Relaxed surfaces of Ba2BPt2Cl2 (I4/mmm)

Miller indices refer to the conventional cell with roughly a = 4.1 Å, c = 19.1 Å. A slab's termination, or an adsorbate's site, needn't be the most stable one. Unless it was free, the lattice is the bulk crystal's, which may come from another functional.

A (001) slab (2 B, 4 Ba, 4 Cl and 4 Pt atoms), relaxed in r2SCAN+rVV10:
14
Lattice="4.1313 0 0 0 4.1313 0 0 0 33.1288" pbc="T T F"
Cl 0 0 7.863
Ba 2.066 2.066 9.109
B 0 0 11.704
Pt 2.066 0 11.702
Pt 0 2.066 11.702
Ba 2.066 2.066 14.3
Cl 0 0 15.506
Cl 2.066 2.066 17.623
Ba 0 0 18.829
Pt 2.066 0 21.427
Pt 0 2.066 21.427
B 2.066 2.066 21.424
Ba 0 0 24.019
Cl 2.066 2.066 25.266

A (101) slab (8 B, 16 Ba, 16 Cl and 16 Pt atoms), relaxed in r2SCAN+rVV10:
56
Lattice="4.1313 0 0 0 19.8772 0 0 0 31.9643" pbc="T T F"
B 0 19.851 7.96
Pt 2.066 19.801 8.28
Cl 0 4.308 8.553
Cl 2.066 13.819 8.563
Ba 2.066 16.973 9.305
Ba 0 7.344 9.458
Ba 2.066 2.493 9.935
Pt 2.066 9.635 9.873
Ba 0 12.148 10.115
Pt 0 19.443 10.058
Cl 0 15.399 11.131
Cl 2.066 5.634 11.179
B 2.066 9.211 11.803
B 0 18.994 12.026
Pt 2.066 18.975 12.106
Pt 0 9.086 12.232
Cl 0 2.888 12.49
Cl 2.066 12.79 12.565
Ba 2.066 16.05 13.41
Ba 0 6.082 13.481
Pt 2.066 8.689 13.943
Pt 0 18.592 14.05
Ba 2.066 1.322 14.329
Ba 0 11.286 14.432
Cl 0 14.461 15.204
Cl 2.066 4.516 15.274
B 2.066 8.262 15.909
Pt 0 8.239 15.959
Pt 2.066 18.143 16.006
B 0 18.119 16.055
Cl 0 1.988 16.691
Cl 2.066 11.921 16.76
Ba 2.066 15.095 17.532
Ba 0 5.182 17.636
Pt 2.066 7.789 17.914
Pt 0 17.692 18.021
Ba 2.066 0.422 18.484
Ba 0 10.332 18.555
Cl 0 13.591 19.4
Cl 2.066 3.616 19.475
Pt 2.066 17.296 19.732
Pt 0 7.407 19.859
B 2.066 7.387 19.938
B 0 17.171 20.161
Cl 0 0.87 20.785
Cl 2.066 10.982 20.833
Ba 2.066 14.233 21.85
Pt 2.066 6.938 21.907
Ba 0 4.011 22.029
Pt 0 16.747 22.091
Ba 2.066 19.037 22.507
Ba 0 9.408 22.659
Cl 2.066 2.196 23.411
Cl 0 12.562 23.401
Pt 0 6.58 23.684
B 2.066 6.53 24.004

A (215) slab (7 B, 14 Ba, 14 Cl and 14 Pt atoms), relaxed in r2SCAN+rVV10 with the first 19 atoms held:
49
Lattice="9.2378 0 0 -4.6189 10.763 0 0 0 26.9286" pbc="T T F"
Pt -0.924 3.171 11.519
B 3.695 3.171 11.519
Cl 2.771 9.706 11.483
Cl 0 7.4 11.556
Ba 0.924 0.426 11.801
Pt 1.848 3.568 12.353
Ba 2.771 6.709 12.906
B 0 3.964 13.188
Pt 4.619 3.964 13.188
Cl 5.543 8.193 13.224
Cl -0.924 10.499 13.151
Ba 6.466 1.219 13.469
Pt -1.848 4.361 14.022
Ba -0.924 7.502 14.575
Cl 0 0.529 14.82
Pt 0.924 4.757 14.857
B 5.543 4.757 14.857
Cl 1.848 8.986 14.893
Ba 2.771 2.012 15.138
Ba 5.071 3.546 7.824
Cl 1.155 8.072 7.98
Pt 6.909 1.216 8.087
Cl -1.976 5.665 8.155
B 1.777 1.656 8.401
Ba 3.854 9.408 8.446
Pt 0.072 2 9.287
Ba 0.861 5.164 9.339
Cl 3.748 6.435 9.716
B 7.252 2.157 9.81
Pt 2.863 2.456 9.807
Cl -2.734 8.961 9.818
Ba 0.042 10.396 9.79
Pt 5.656 2.841 10.887
Ba 6.475 5.983 11.134
Pt 3.622 5.16 15.6
Ba 4.659 8.582 16.424
Pt 6.355 5.496 16.481
Cl -1.715 9.739 16.546
B 1.788 5.698 16.574
Cl 5.456 1.536 16.661
Ba -0.9 2.783 17.009
Pt -0.213 5.925 17.139
Cl 1.834 2.06 18.118
Pt 2.81 6.517 18.1
Ba 0.83 8.936 18.064
B -1.833 6.391 18.228
Cl 3.354 10.636 18.355
Ba 4.197 3.857 18.526
Pt 5.484 6.621 18.654

A (112) slab (4 B, 8 Ba, 8 Cl and 8 Pt atoms), relaxed in r2SCAN+rVV10 with the first 8 atoms held:
28
Lattice="5.8425 0 0 0 10.151 0 0 0 26.9907" pbc="T T F"
B 2.921 9.31 12.097
Ba 0 1.65 12.845
Cl 2.921 2.802 13.191
Pt 1.461 8.89 13.495
Pt 4.382 8.89 13.495
Cl 0 4.827 13.8
Ba 2.921 5.979 14.146
B 0 8.47 14.894
Pt 0.689 0.839 7.662
Cl 5.681 7.077 8.078
Ba 2.719 8.463 8.296
B 0.081 0.192 9.321
Ba 2.782 2.402 9.713
Cl 5.734 3.531 10.365
Cl 2.812 5.795 10.616
Pt 4.463 9.79 10.766
Pt 1.299 9.724 10.892
Ba 5.738 6.705 11.126
Ba 2.817 0.924 15.865
Pt 4.22 8.056 16.099
Pt 1.541 7.99 16.225
Cl 5.733 1.834 16.374
Cl 2.812 4.098 16.626
Ba 5.703 5.227 17.278
B 3.003 7.436 17.67
Ba 5.641 9.317 18.695
Cl 2.759 0.552 18.913
Pt 3.61 6.79 19.329
